Relaxed structures: amorphous Lu0.7Al0.3O0.91N0.39 on 4H-SiC

The learned potential PET-MAD made the insulator by melting and quenching. DFT then relaxed each cell, the stacks only partly.

A periodic stack with two interfaces, and hydrogen caps where the channel is cut (Al13C120H24Lu31N20O48Si120), relaxed in r2SCAN:
376
Lattice="9.2284 5.328 0 -9.2284 5.328 0 0 0 44.664" pbc="T T T"
Si 1.595 2.569 0.021
Si -3.07 5.306 0
Si 0.044 5.293 0.023
Si 1.538 7.935 0.027
Si -6.142 5.25 0.08
Si -4.596 7.981 0.051
Si -1.489 7.955 0.054
C 6.174 7.08 0.531
C 0.022 1.741 0.618
C -4.583 4.397 0.64
C -1.527 4.416 0.593
C 1.551 4.372 0.635
C 4.615 4.416 0.639
C -6.104 7.043 0.646
C -3.056 7.08 0.622
C 3.1 7.061 0.603
C -1.531 9.762 0.564
C 0.024 7.057 0.666
C 1.536 9.724 0.657
Si 0.001 1.769 2.508
Si -4.606 4.429 2.523
Si -1.538 4.435 2.503
Si 1.54 4.426 2.515
Si 4.617 4.439 2.512
Si 7.689 4.445 2.482
Si -6.144 7.095 2.53
Si -3.075 7.099 2.52
Si 0.006 7.096 2.533
Si 3.083 7.096 2.503
Si 6.155 7.098 2.477
Si 1.531 9.76 2.525
C -1.538 0.888 3.142
C 1.538 0.888 3.142
C -6.152 3.552 3.142
C -3.076 3.552 3.142
C 0 3.552 3.142
C 3.076 3.552 3.142
C 6.152 3.552 3.142
C -4.614 6.216 3.142
C -1.538 6.216 3.142
C 1.538 6.216 3.142
C 4.614 6.216 3.142
C 0 8.88 3.142
Si -1.538 0.888 5.036
Si 1.538 0.888 5.036
Si -6.152 3.552 5.036
Si -3.076 3.552 5.036
Si 0 3.552 5.036
Si 3.076 3.552 5.036
Si 6.152 3.552 5.036
Si -4.614 6.216 5.036
Si -1.538 6.216 5.036
Si 1.538 6.216 5.036
Si 4.614 6.216 5.036
Si 0 8.88 5.036
C -3.076 1.776 5.666
C 0 1.776 5.666
C 3.076 1.776 5.666
C -7.69 4.44 5.666
C -4.614 4.44 5.666
C -1.538 4.44 5.666
C 1.538 4.44 5.666
C 4.614 4.44 5.666
C 7.69 4.44 5.666
C -3.076 7.104 5.666
C 0 7.104 5.666
C 3.076 7.104 5.666
Si -3.076 1.776 7.554
Si 0 1.776 7.554
Si 3.076 1.776 7.554
Si -7.69 4.44 7.554
Si -4.614 4.44 7.554
Si -1.538 4.44 7.554
Si 1.538 4.44 7.554
Si 4.614 4.44 7.554
Si 7.69 4.44 7.554
Si -3.076 7.104 7.554
Si 0 7.104 7.554
Si 3.076 7.104 7.554
C 0 0 8.178
C -4.614 2.664 8.178
C -1.538 2.664 8.178
C 1.538 2.664 8.178
C 4.614 2.664 8.178
C -6.152 5.328 8.178
C -3.076 5.328 8.178
C 0 5.328 8.178
C 3.076 5.328 8.178
C 6.152 5.328 8.178
C -1.538 7.992 8.178
C 1.538 7.992 8.178
Si 0 0 10.071
Si -4.614 2.664 10.071
Si -1.538 2.664 10.071
Si 1.538 2.664 10.071
Si 4.614 2.664 10.071
Si -6.152 5.328 10.071
Si -3.076 5.328 10.071
Si 0 5.328 10.071
Si 3.076 5.328 10.071
Si 6.152 5.328 10.071
Si -1.538 7.992 10.071
Si 1.538 7.992 10.071
C -3.076 1.776 10.702
C 0 1.776 10.702
C 3.076 1.776 10.702
C -7.69 4.44 10.702
C -4.614 4.44 10.702
C -1.538 4.44 10.702
C 1.538 4.44 10.702
C 4.614 4.44 10.702
C 7.69 4.44 10.702
C -3.076 7.104 10.702
C 0 7.104 10.702
C 3.076 7.104 10.702
H -3.076 1.776 11.772
H 0 1.776 11.772
H 3.076 1.776 11.772
H -7.69 4.44 11.772
H -4.614 4.44 11.772
H -1.538 4.44 11.772
H 1.538 4.44 11.772
H 4.614 4.44 11.772
H 7.69 4.44 11.772
H -3.076 7.104 11.772
H 0 7.104 11.772
H 3.076 7.104 11.772
H -3.076 1.776 15.632
H 0 1.776 15.632
H 3.076 1.776 15.632
H -7.69 4.44 15.632
H -4.614 4.44 15.632
H -1.538 4.44 15.632
H 1.538 4.44 15.632
H 4.614 4.44 15.632
H 7.69 4.44 15.632
H -3.076 7.104 15.632
H 0 7.104 15.632
H 3.076 7.104 15.632
C -3.076 1.776 16.702
C 0 1.776 16.702
C 3.076 1.776 16.702
C -7.69 4.44 16.702
C -4.614 4.44 16.702
C -1.538 4.44 16.702
C 1.538 4.44 16.702
C 4.614 4.44 16.702
C 7.69 4.44 16.702
C -3.076 7.104 16.702
C 0 7.104 16.702
C 3.076 7.104 16.702
Si 0 0 17.333
Si -4.614 2.664 17.333
Si -1.538 2.664 17.333
Si 1.538 2.664 17.333
Si 4.614 2.664 17.333
Si -6.152 5.328 17.333
Si -3.076 5.328 17.333
Si 0 5.328 17.333
Si 3.076 5.328 17.333
Si 6.152 5.328 17.333
Si -1.538 7.992 17.333
Si 1.538 7.992 17.333
C 0 0 19.227
C -4.614 2.664 19.227
C -1.538 2.664 19.227
C 1.538 2.664 19.227
C 4.614 2.664 19.227
C -6.152 5.328 19.227
C -3.076 5.328 19.227
C 0 5.328 19.227
C 3.076 5.328 19.227
C 6.152 5.328 19.227
C -1.538 7.992 19.227
C 1.538 7.992 19.227
Si -3.076 1.776 19.85
Si 0 1.776 19.85
Si 3.076 1.776 19.85
Si -7.69 4.44 19.85
Si -4.614 4.44 19.85
Si -1.538 4.44 19.85
Si 1.538 4.44 19.85
Si 4.614 4.44 19.85
Si 7.69 4.44 19.85
Si -3.076 7.104 19.85
Si 0 7.104 19.85
Si 3.076 7.104 19.85
C -3.076 1.776 21.738
C 0 1.776 21.738
C 3.076 1.776 21.738
C -7.69 4.44 21.738
C -4.614 4.44 21.738
C -1.538 4.44 21.738
C 1.538 4.44 21.738
C 4.614 4.44 21.738
C 7.69 4.44 21.738
C -3.076 7.104 21.738
C 0 7.104 21.738
C 3.076 7.104 21.738
Si -1.538 0.888 22.368
Si 1.538 0.888 22.368
Si -6.152 3.552 22.368
Si -3.076 3.552 22.368
Si 0 3.552 22.368
Si 3.076 3.552 22.368
Si 6.152 3.552 22.368
Si -4.614 6.216 22.368
Si -1.538 6.216 22.368
Si 1.538 6.216 22.368
Si 4.614 6.216 22.368
Si 0 8.88 22.368
C -1.538 0.888 24.262
C 1.538 0.888 24.262
C -6.152 3.552 24.262
C -3.076 3.552 24.262
C 0 3.552 24.262
C 3.076 3.552 24.262
C 6.152 3.552 24.262
C -4.614 6.216 24.262
C -1.538 6.216 24.262
C 1.538 6.216 24.262
C 4.614 6.216 24.262
C 0 8.88 24.262
Si -3.076 1.777 24.887
Si -0.002 1.775 24.912
Si 3.064 1.776 24.909
Si -4.623 4.438 24.891
Si -1.537 4.444 24.885
Si 1.53 4.444 24.878
Si 4.612 4.444 24.866
Si -7.699 4.461 24.918
Si -3.081 7.114 24.898
Si -0.008 7.111 24.894
Si 3.081 7.114 24.869
Si -1.533 9.765 24.924
C 4.587 4.477 26.718
C 3.074 7.154 26.733
C -3.071 1.793 26.766
C -0.015 1.811 26.814
C 3.033 1.798 26.821
C -4.633 4.447 26.782
C 7.691 4.444 26.833
C -7.716 4.51 26.832
C -1.545 4.474 26.787
C 1.505 4.477 26.755
C -3.104 7.133 26.789
C -0.015 7.142 26.792
Si -3.102 5.338 27.34
Si 3.049 5.381 27.314
Si 1.535 8.05 27.323
Si -4.604 2.671 27.43
Si -1.546 2.701 27.384
Si 1.499 2.723 27.43
Si 4.553 2.727 27.392
Si 6.135 5.324 27.378
Si -0.021 5.38 27.396
Si -6.146 5.353 27.463
Si -1.554 7.997 27.5
Si -0.054 0.069 27.579
O -1.641 2.691 29.048
O -3.164 5.395 28.992
N 3.01 5.442 29.034
O 1.641 8.078 28.959
N 4.559 2.832 29.097
O 1.4 2.959 29.088
O -6.043 5.301 29.137
N 6.058 5.338 29.098
O 0.032 5.433 29.079
N 4.662 7.907 29.178
N -0.131 0.192 29.304
N -1.62 7.813 29.256
Al -3.28 7.075 29.607
Al 4.502 4.585 29.723
Al 6.221 7.046 29.715
Al 2.938 7.204 29.835
Al 1.493 4.718 29.888
Lu -7.73 4.579 30.358
Al -0.287 6.903 30.41
Lu 7.512 4.402 30.541
Lu -4.474 4.471 30.526
Lu -0.142 2.181 30.717
O 1.527 6.365 30.869
Lu 3.234 2.47 31.143
O -4.111 6.574 31.088
O 3.142 8.448 31.181
O 0.045 8.623 31.175
O -2.282 1.488 31.325
O 1.382 3.756 31.42
N 4.171 4.487 31.506
O 1.498 0.948 31.703
N -1.166 6.239 31.935
Lu 2.562 5.672 32.596
O -2.312 8.751 32.615
O -0.811 3.25 32.947
Lu -3.147 6.644 32.946
N -4.458 4.532 33.008
Al 3.538 8.411 32.967
Al -0.646 5.024 33.183
Lu -0.189 8.079 33.201
O 3.305 2.247 33.298
Lu 5.404 4.818 33.319
Lu -2.835 2.578 33.486
N 4.323 6.86 33.463
Lu -6.632 5.561 33.654
N 1.888 8.776 33.709
Lu 1.223 2.926 33.875
N 0.986 5.218 33.986
O 6.938 6.03 34.209
O -1.867 5.559 34.464
O 0.831 0.901 34.833
O 4.204 4.641 35.132
N -0.668 8.533 35.441
O -3.329 7.2 35.556
Al -1.522 6.919 35.683
O -3.397 2.989 35.776
Lu -3.869 5.065 35.845
O -6.009 5.254 35.838
Lu 8.146 5.373 35.776
O 1.722 3.211 35.905
Lu 4.458 6.63 35.888
Lu 1.576 8.894 35.892
Lu 1.369 5.283 36.122
Lu 5.016 3.434 36.617
N 2.431 7.132 36.694
Lu 1.931 1.357 36.8
O -0.541 6.034 36.814
O 6.19 5.421 36.996
N -8.818 5.223 37.596
O -0.882 2.935 37.889
Lu -3.008 2.923 37.979
N -3.167 5.059 38.008
O 3.582 2.445 38.053
O -2.837 8.458 38.283
O 4.541 6.917 38.441
O 1.734 4.786 38.481
Lu -0.704 8.681 38.471
Lu -0.621 4.999 38.641
Lu 2.414 6.853 38.884
Lu -0.374 1.35 39.132
Lu -3.879 6.787 39.127
Lu 5.748 5.307 39.235
Al 2.68 3.477 39.336
N 0.209 7.049 39.585
O 7.889 4.822 39.944
O -2.487 1.956 40.006
N 1.343 2.33 40.13
N 4.059 4.312 40.315
O -6.618 3.844 40.707
O -1.206 4.536 40.768
O -5.007 6.248 40.886
O -2.611 7.307 40.905
Lu -7.013 5.956 41.365
Lu -0.673 6.571 41.487
Lu -2.848 3.305 41.589
Lu 0.459 3.503 41.85
Al -3.814 6.747 42.044
Lu -1.513 9.727 41.992
Al 4.381 4.437 42.115
Al 2.945 8.691 42.311
N 5.951 5.199 42.813
O -4.681 2.767 42.928
O -1.365 2.713 42.96
O 4.659 2.697 43.026
O 3.046 5.096 43.031
O -9.119 5.315 42.959
O -3.142 5.373 42.983
O 1.688 2.344 43.065
O -6.167 5.016 43.121
O 0.14 5.277 43.056
O -1.388 7.907 43.092
O 1.588 7.897 43.059
Si 6.108 5.29 44.524
Si -1.486 2.635 44.634
Si -9.183 5.305 44.613
Si 3.065 5.264 44.648
Si 4.627 7.963 44.628

A periodic stack with two interfaces, and hydrogen caps where the channel is cut (Al13C120H24Lu31N20O48Si120), relaxed in r2SCAN:
376
Lattice="9.2284 5.328 0 -9.2284 5.328 0 0 0 45.0571" pbc="T T T"
Si 0.006 0.065 0.004
Si -1.522 2.654 -0.004
Si 0.022 5.34 0.02
Si 6.122 5.341 0.019
Si -4.623 7.97 0
Si 3.118 5.327 0.343
C -3.071 1.798 0.643
C 0.027 1.817 0.631
C 3.064 1.782 0.607
C -1.494 4.432 0.644
C -4.591 4.482 0.566
C 1.556 4.451 0.607
C 7.701 4.497 0.644
C -3.048 7.147 0.612
C 0.013 7.123 0.603
C 3.102 7.122 0.593
C 1.555 9.757 0.556
C 4.616 4.407 0.695
Si -3.069 1.783 2.512
Si 0.006 1.781 2.506
Si -1.534 4.437 2.513
Si 1.536 4.433 2.544
Si 7.694 4.449 2.51
Si -4.606 4.453 2.479
Si -6.158 7.097 2.495
Si -3.071 7.11 2.497
Si -0.003 7.113 2.497
Si 3.079 7.114 2.539
Si 1.54 9.763 2.475
Si 4.618 4.427 2.569
C -1.538 0.888 3.142
C 1.538 0.888 3.142
C -6.152 3.552 3.142
C -3.076 3.552 3.142
C 0 3.552 3.142
C 3.076 3.552 3.142
C 6.152 3.552 3.142
C -4.614 6.216 3.142
C -1.538 6.216 3.142
C 1.538 6.216 3.142
C 4.614 6.216 3.142
C 0 8.88 3.142
Si -1.538 0.888 5.036
Si 1.538 0.888 5.036
Si -6.152 3.552 5.036
Si -3.076 3.552 5.036
Si 0 3.552 5.036
Si 3.076 3.552 5.036
Si 6.152 3.552 5.036
Si -4.614 6.216 5.036
Si -1.538 6.216 5.036
Si 1.538 6.216 5.036
Si 4.614 6.216 5.036
Si 0 8.88 5.036
C -3.076 1.776 5.666
C 0 1.776 5.666
C 3.076 1.776 5.666
C -7.69 4.44 5.666
C -4.614 4.44 5.666
C -1.538 4.44 5.666
C 1.538 4.44 5.666
C 4.614 4.44 5.666
C 7.69 4.44 5.666
C -3.076 7.104 5.666
C 0 7.104 5.666
C 3.076 7.104 5.666
Si -3.076 1.776 7.554
Si 0 1.776 7.554
Si 3.076 1.776 7.554
Si -7.69 4.44 7.554
Si -4.614 4.44 7.554
Si -1.538 4.44 7.554
Si 1.538 4.44 7.554
Si 4.614 4.44 7.554
Si 7.69 4.44 7.554
Si -3.076 7.104 7.554
Si 0 7.104 7.554
Si 3.076 7.104 7.554
C 0 0 8.178
C -4.614 2.664 8.178
C -1.538 2.664 8.178
C 1.538 2.664 8.178
C 4.614 2.664 8.178
C -6.152 5.328 8.178
C -3.076 5.328 8.178
C 0 5.328 8.178
C 3.076 5.328 8.178
C 6.152 5.328 8.178
C -1.538 7.992 8.178
C 1.538 7.992 8.178
Si 0 0 10.071
Si -4.614 2.664 10.071
Si -1.538 2.664 10.071
Si 1.538 2.664 10.071
Si 4.614 2.664 10.071
Si -6.152 5.328 10.071
Si -3.076 5.328 10.071
Si 0 5.328 10.071
Si 3.076 5.328 10.071
Si 6.152 5.328 10.071
Si -1.538 7.992 10.071
Si 1.538 7.992 10.071
C -3.076 1.776 10.702
C 0 1.776 10.702
C 3.076 1.776 10.702
C -7.69 4.44 10.702
C -4.614 4.44 10.702
C -1.538 4.44 10.702
C 1.538 4.44 10.702
C 4.614 4.44 10.702
C 7.69 4.44 10.702
C -3.076 7.104 10.702
C 0 7.104 10.702
C 3.076 7.104 10.702
H -3.076 1.776 11.772
H 0 1.776 11.772
H 3.076 1.776 11.772
H -7.69 4.44 11.772
H -4.614 4.44 11.772
H -1.538 4.44 11.772
H 1.538 4.44 11.772
H 4.614 4.44 11.772
H 7.69 4.44 11.772
H -3.076 7.104 11.772
H 0 7.104 11.772
H 3.076 7.104 11.772
H -3.076 1.776 15.632
H 0 1.776 15.632
H 3.076 1.776 15.632
H -7.69 4.44 15.632
H -4.614 4.44 15.632
H -1.538 4.44 15.632
H 1.538 4.44 15.632
H 4.614 4.44 15.632
H 7.69 4.44 15.632
H -3.076 7.104 15.632
H 0 7.104 15.632
H 3.076 7.104 15.632
C -3.076 1.776 16.702
C 0 1.776 16.702
C 3.076 1.776 16.702
C -7.69 4.44 16.702
C -4.614 4.44 16.702
C -1.538 4.44 16.702
C 1.538 4.44 16.702
C 4.614 4.44 16.702
C 7.69 4.44 16.702
C -3.076 7.104 16.702
C 0 7.104 16.702
C 3.076 7.104 16.702
Si 0 0 17.333
Si -4.614 2.664 17.333
Si -1.538 2.664 17.333
Si 1.538 2.664 17.333
Si 4.614 2.664 17.333
Si -6.152 5.328 17.333
Si -3.076 5.328 17.333
Si 0 5.328 17.333
Si 3.076 5.328 17.333
Si 6.152 5.328 17.333
Si -1.538 7.992 17.333
Si 1.538 7.992 17.333
C 0 0 19.227
C -4.614 2.664 19.227
C -1.538 2.664 19.227
C 1.538 2.664 19.227
C 4.614 2.664 19.227
C -6.152 5.328 19.227
C -3.076 5.328 19.227
C 0 5.328 19.227
C 3.076 5.328 19.227
C 6.152 5.328 19.227
C -1.538 7.992 19.227
C 1.538 7.992 19.227
Si -3.076 1.776 19.85
Si 0 1.776 19.85
Si 3.076 1.776 19.85
Si -7.69 4.44 19.85
Si -4.614 4.44 19.85
Si -1.538 4.44 19.85
Si 1.538 4.44 19.85
Si 4.614 4.44 19.85
Si 7.69 4.44 19.85
Si -3.076 7.104 19.85
Si 0 7.104 19.85
Si 3.076 7.104 19.85
C -3.076 1.776 21.738
C 0 1.776 21.738
C 3.076 1.776 21.738
C -7.69 4.44 21.738
C -4.614 4.44 21.738
C -1.538 4.44 21.738
C 1.538 4.44 21.738
C 4.614 4.44 21.738
C 7.69 4.44 21.738
C -3.076 7.104 21.738
C 0 7.104 21.738
C 3.076 7.104 21.738
Si -1.538 0.888 22.369
Si 1.538 0.888 22.369
Si -6.152 3.552 22.369
Si -3.076 3.552 22.369
Si 0 3.552 22.369
Si 3.076 3.552 22.369
Si 6.152 3.552 22.369
Si -4.614 6.216 22.369
Si -1.538 6.216 22.369
Si 1.538 6.216 22.369
Si 4.614 6.216 22.369
Si 0 8.88 22.369
C -1.538 0.888 24.262
C 1.538 0.888 24.262
C -6.152 3.552 24.262
C -3.076 3.552 24.262
C 0 3.552 24.262
C 3.076 3.552 24.262
C 6.152 3.552 24.262
C -4.614 6.216 24.262
C -1.538 6.216 24.262
C 1.538 6.216 24.262
C 4.614 6.216 24.262
C 0 8.88 24.262
Si -3.071 1.774 24.891
Si -0.008 1.777 24.892
Si 3.076 1.779 24.897
Si -4.62 4.432 24.891
Si -1.537 4.428 24.921
Si 1.529 4.443 24.912
Si 4.605 4.434 24.883
Si -3.078 7.094 24.889
Si 0.006 7.1 24.882
Si 3.069 7.098 24.909
Si -1.54 9.765 24.878
Si 1.541 9.765 24.87
C 0.007 7.097 26.749
C 1.539 9.766 26.733
C -0.026 1.757 26.78
C 3.071 1.782 26.799
C -4.643 4.408 26.783
C -1.55 4.401 26.845
C 1.496 4.437 26.824
C 4.585 4.41 26.759
C -3.08 7.064 26.781
C 3.051 7.081 26.816
C 6.152 7.078 26.772
C -1.552 9.746 26.767
Si 6.114 5.287 27.347
Si -1.53 7.956 27.339
Si 0.006 10.63 27.333
Si 1.492 2.646 27.412
Si -6.172 5.327 27.367
Si -3.112 5.278 27.413
Si 3.053 5.292 27.433
Si 4.61 7.942 27.394
Si -4.59 7.972 27.407
Si 1.514 8.02 27.437
Si -1.551 2.601 27.511
Si -0.043 5.36 27.452
O 1.43 2.626 29.047
O -3.206 5.144 29.043
O 6.032 5.248 28.983
O -9.084 5.294 28.978
O -6.227 5.352 29.029
O 4.694 7.764 29.028
O -1.445 7.91 28.97
O 3.045 5.196 29.094
O -0.213 5.575 29.108
O -4.498 7.994 29.069
N 1.433 8.174 29.148
N -1.593 2.43 29.292
Al 6.047 6.783 29.947
Al -7.552 4.606 30.021
Al -0.018 7.338 30.012
Al -0.435 1.127 30.202
Lu 3.021 3.262 30.161
Lu -1.637 4.413 30.345
Lu 2.946 7.049 30.368
Lu -2.673 8.835 30.475
Lu -4.703 5.388 30.629
O 7.318 5.819 31.01
O 0.965 6.46 31.289
O -3.015 6.792 31.265
O 4.936 6.824 31.337
O -0.668 8.477 31.322
N 0.886 0.623 31.387
N -6.374 3.812 31.449
O -5.718 6.977 31.813
O 2.275 4.139 32.011
O -3.258 4.154 31.979
O -0.368 3.91 32.058
Al 0.842 5.174 32.435
N 5.319 3.989 32.533
Lu 0.737 9.36 32.618
Lu 1.511 2.147 32.783
Lu -4.855 2.911 32.812
Lu 6.755 5.547 32.989
Lu -3.962 7.224 33.013
Al 3.649 4.48 33.192
O 3.302 6.237 33.36
Lu -1.781 3.836 33.772
O -3.05 1.991 33.955
O -0.86 10.075 34.138
N 0.558 5.485 34.263
O -2.515 6.037 34.315
O 0.037 2.305 34.439
N 1.236 8.273 34.451
N 3.041 3.341 34.554
Al 2.061 6.637 34.585
Lu -0.823 7.42 34.817
O -4.691 4.012 35.222
Lu 1.09 3.782 35.562
Lu 5.208 7.369 35.891
Lu -0.214 0.589 35.965
O -2.074 3.554 35.956
O -2.761 8.692 35.976
Lu 2.558 9.111 35.975
N 3.099 6.859 36.102
O -7.397 5.881 36.218
Lu 4.398 3.219 36.258
Lu -3.165 5.431 36.316
O -1.191 6.784 36.821
O -4.873 6.582 37.197
Al -1.732 8.443 37.419
O 1.312 4.412 37.578
Al -1.931 3.002 37.687
N -0.38 9.658 37.703
Al -6.568 5.94 37.842
N -0.345 2.17 37.938
O 4.128 4.297 37.993
Lu 2.553 6.072 37.991
N 5.869 7.137 37.983
N -6.424 4.098 38.217
O -2.554 4.602 38.272
Al 1.06 3.106 38.798
O -2.495 7.819 38.901
Al 1.116 8.873 38.859
Lu -1.083 6.118 39.03
N 2.322 1.842 39.16
N 0.921 7.066 39.194
Lu -0.692 0.455 39.323
Lu -4.472 3.244 39.3
Lu -4.672 7.5 39.306
Lu 5.177 5.389 39.434
N 3.661 6.695 40.103
O 0.721 4.126 40.305
O 0.661 9.815 40.331
O 6.899 5.352 40.747
O 4.347 3.628 40.821
O -4.794 6.087 40.835
N -2.928 3.429 40.958
Lu 1.661 6.137 40.981
O -0.916 6.118 41.163
Lu -0.957 3.928 41.811
Lu 3.009 2.04 41.966
Lu 6.028 3.688 42.194
Lu 6.089 6.962 42.215
Lu -4.303 4.637 42.258
Lu 0.346 9.23 42.318
Al -1.34 6.444 42.807
O 1.564 2.802 43.347
N -2.715 5.422 43.345
O -6.134 5.471 43.313
O 1.597 7.86 43.304
N -1.405 8.169 43.277
O 0.031 0.176 43.446
O -1.556 2.579 43.408
O 4.541 2.641 43.416
O -4.588 2.742 43.404
O 0.025 5.38 43.417
N 5.837 5.262 43.452
Si -4.574 2.697 45.035
Si 1.547 2.676 44.971
Si -6.153 5.361 44.968
Si -2.987 5.365 45.025
Si 1.555 7.965 44.963
Si -1.514 8.091 45.025
